Relaxed structures: P-3m1 Ag2F(10-10) on Fm-3m GeTe(100)

2 cells of Ag2F(10-10) on 2 of GeTe(100), with [1-210] along [001]; the film is strained by +4.0% and +0.1% in the plane and −2.3% along its normal. The learned potential PET-MAD placed the film on the substrate, for up to three pairs of terminations. DFT then relaxed up to 6 Å on each side of the interface, with the rest of the substrate held and the rest of the film rigid, and the same atoms of each slab alone.

The interface (20 Ag, 10 F, 16 Ge and 16 Te atoms), relaxed in r2SCAN+rVV10:
62
Lattice="4.2036 4.2036 0 -4.2036 4.2036 0 0 0 48" pbc="T T F"
Te 0.001 4.084 6.753
Te 0.001 8.287 6.753
Ge -2.101 2.269 6.925
Ge 2.103 2.268 6.925
Ge -0.004 0.091 9.588
Ge -0.004 4.295 9.588
Te -2.101 6.205 9.707
Te 2.103 6.205 9.707
Te 0 0 12.73
Ge -2.102 2.102 12.73
Ge 2.102 2.102 12.73
Te 0 4.204 12.73
Ge 0 0 15.702
Te -2.102 2.102 15.702
Te 2.102 2.102 15.702
Ge 0 4.204 15.702
Te 0 0 18.675
Ge -2.102 2.102 18.675
Ge 2.102 2.102 18.675
Te 0 4.204 18.675
Ge 0 0 21.647
Te -2.102 2.102 21.647
Te 2.102 2.102 21.647
Ge 0 4.204 21.647
Te -4.195 4.203 24.55
Ge -2.178 2.316 24.56
Te 0.011 4.196 24.642
Ge 2.068 2.26 24.815
Te -2.138 2.159 27.556
Te 2.088 2.169 27.587
Ge -0.167 4.528 27.605
Ge -0.106 0.232 27.801
F -0.241 0.399 29.704
Ag -0.933 3.21 29.965
Ag 1.138 5.244 30.011
F 1.494 2.865 30.52
Ag -2.606 4.889 31.402
Ag -0.536 6.957 31.411
Ag -2.15 2.299 32.376
Ag -0.025 4.354 32.392
F 0.18 2.005 32.976
F 2.335 4.17 32.978
Ag -3.843 3.995 33.935
Ag -1.743 6.097 33.935
Ag -1.232 3.474 34.848
Ag 0.867 5.573 34.842
F -1.047 1.156 35.585
F 1.054 3.258 35.585
Ag -2.891 5.171 36.432
Ag -0.789 7.273 36.432
Ag -2.38 2.532 37.344
Ag -0.279 4.634 37.344
F -0.23 2.495 38.364
F 1.872 4.597 38.364
Ag 0.084 0.084 38.792
Ag 2.185 2.186 38.792
Ag -1.7 3.962 40.138
Ag 0.402 6.064 40.138
Ag 0.616 1.651 41.011
Ag 2.717 3.753 41.011
F -1.701 1.87 41.212
F 0.401 3.971 41.212

The strained slab of P-3m1 Ag2F(10-10) alone (20 Ag and 10 F atoms), relaxed in r2SCAN+rVV10:
30
Lattice="4.2036 4.2036 0 -4.2036 4.2036 0 0 0 25.6" pbc="T T F"
F -0.285 0.431 7.24
F 1.818 2.531 7.242
Ag -0.498 2.746 7.452
Ag 1.602 4.848 7.453
Ag -2.377 4.623 8.294
Ag -0.274 6.726 8.297
Ag -2.07 2.218 9.675
Ag 0.027 4.319 9.674
F 0.349 1.903 10.029
F 2.446 4.009 10.033
Ag -3.817 3.969 11.026
Ag -1.714 6.075 11.03
Ag -1.257 3.501 12.054
Ag 0.846 5.601 12.054
F -1.074 1.19 12.75
F 1.028 3.292 12.75
Ag -2.917 5.206 13.596
Ag -0.816 7.307 13.596
Ag -2.407 2.566 14.508
Ag -0.305 4.668 14.508
F -0.257 2.529 15.529
F 1.845 4.631 15.529
Ag 0.057 0.118 15.956
Ag 2.159 2.22 15.956
Ag -1.727 3.996 17.302
Ag 0.375 6.098 17.302
Ag 0.589 1.685 18.175
Ag 2.691 3.787 18.175
F -1.728 1.904 18.376
F 0.374 4.005 18.376
